Relaxed surfaces of PRhIr (F-43m)

Miller indices refer to the conventional cell with roughly a = 5.5 Å. A slab's termination, or an adsorbate's site, needn't be the most stable one. Unless it was free, the lattice is the bulk crystal's, which may come from another functional.

A (111) slab with H added as an adsorbate (HIr9P9Rh9), relaxed in RPBE with the first 15 atoms held:
28
Lattice="0 6.8462 0 -5.929 3.4231 0 0 0 22.4083" pbc="T T F"
Rh -1.976 1.141 5.977
Rh -3.953 4.564 5.977
Rh 0 4.564 5.977
P 0 0 6.744
P -1.976 3.423 6.744
P -3.953 6.846 6.744
Ir -3.953 2.282 7.542
Ir 0 2.282 7.542
Ir -1.976 5.705 7.542
Rh 0 0 9.147
Rh -1.976 3.423 9.147
Rh -3.953 6.846 9.147
P -3.953 2.282 9.954
P 0 2.282 9.954
P -1.976 5.705 9.954
Ir -1.975 1.141 10.783
Ir -3.952 4.565 10.783
Ir -0.002 4.563 10.778
Rh -3.953 2.282 12.348
Rh -0.003 2.288 12.356
Rh -1.973 5.699 12.356
P -3.97 4.578 13.203
P -5.905 8.001 13.196
P -1.972 7.965 13.203
Ir -1.985 3.418 13.845
Ir -5.926 3.426 13.863
Ir -3.949 6.847 13.863
H -2.133 3.333 15.421

A (111) slab with H added as an adsorbate (HIr9P9Rh9), relaxed in RPBE with the first 15 atoms held:
28
Lattice="0 6.8462 0 -5.929 3.4231 0 0 0 22.4083" pbc="T T F"
Ir 0 0 6.036
Ir -1.976 3.423 6.036
Ir -3.953 6.846 6.036
P -1.976 1.141 6.723
P -3.953 4.564 6.723
P 0 4.564 6.723
Rh -3.953 2.282 7.568
Rh 0 2.282 7.568
Rh -1.976 5.705 7.568
Ir -1.976 1.141 9.147
Ir -3.953 4.564 9.147
Ir 0 4.564 9.147
P -3.953 2.282 9.954
P 0 2.282 9.954
P -1.976 5.705 9.954
Rh -0.007 0.004 10.776
Rh -1.969 3.427 10.776
Rh -3.953 6.842 10.754
Ir -3.952 9.123 12.35
Ir -5.903 5.711 12.386
Ir -2.004 5.711 12.387
P -1.954 3.428 13.174
P -3.952 6.881 13.155
P -0.021 6.851 13.175
Rh -1.975 1.163 13.931
Rh -0.001 4.586 13.931
Rh -3.955 4.473 13.963
H -4.001 3.633 15.309

A (111) slab with S added as an adsorbate (Ir9P9Rh9S), relaxed in RPBE with the first 15 atoms held:
28
Lattice="0 6.8462 0 -5.929 3.4231 0 0 0 22.4083" pbc="T T F"
Rh -1.976 1.141 5.977
Rh -3.953 4.564 5.977
Rh 0 4.564 5.977
P 0 0 6.744
P -1.976 3.423 6.744
P -3.953 6.846 6.744
Ir -3.953 2.282 7.542
Ir 0 2.282 7.542
Ir -1.976 5.705 7.542
Rh 0 0 9.147
Rh -1.976 3.423 9.147
Rh -3.953 6.846 9.147
P -3.953 2.282 9.954
P 0 2.282 9.954
P -1.976 5.705 9.954
Ir -1.976 1.177 10.778
Ir -3.983 4.546 10.778
Ir -5.898 7.969 10.778
Rh -1.976 5.705 12.238
Rh -3.953 2.282 12.449
Rh 0 2.282 12.449
P -1.976 1.205 13.178
P -4.008 4.532 13.179
P -5.874 7.955 13.178
Ir -1.976 3.609 13.991
Ir -3.791 6.753 13.991
Ir -0.161 6.753 13.991
S -1.976 5.705 15.276

A (111) slab with S added as an adsorbate (Ir9P9Rh9S), relaxed in RPBE with the first 15 atoms held:
28
Lattice="0 6.8462 0 -5.929 3.4231 0 0 0 22.4083" pbc="T T F"
Rh -1.976 1.141 5.977
Rh -3.953 4.564 5.977
Rh 0 4.564 5.977
P 0 0 6.744
P -1.976 3.423 6.744
P -3.953 6.846 6.744
Ir -3.953 2.282 7.542
Ir 0 2.282 7.542
Ir -1.976 5.705 7.542
Rh 0 0 9.147
Rh -1.976 3.423 9.147
Rh -3.953 6.846 9.147
P -3.953 2.282 9.954
P 0 2.282 9.954
P -1.976 5.705 9.954
Ir -1.976 1.141 10.749
Ir -3.953 4.564 10.773
Ir 0 4.564 10.773
Rh -4.036 2.33 12.412
Rh -1.976 5.609 12.412
Rh -5.846 5.753 12.412
P -1.976 1.141 13.005
P -3.953 4.564 13.265
P 0 4.564 13.265
Ir -0.123 0.071 13.999
Ir -1.976 3.281 13.999
Ir -3.829 6.917 13.999
S -1.976 1.141 15.4
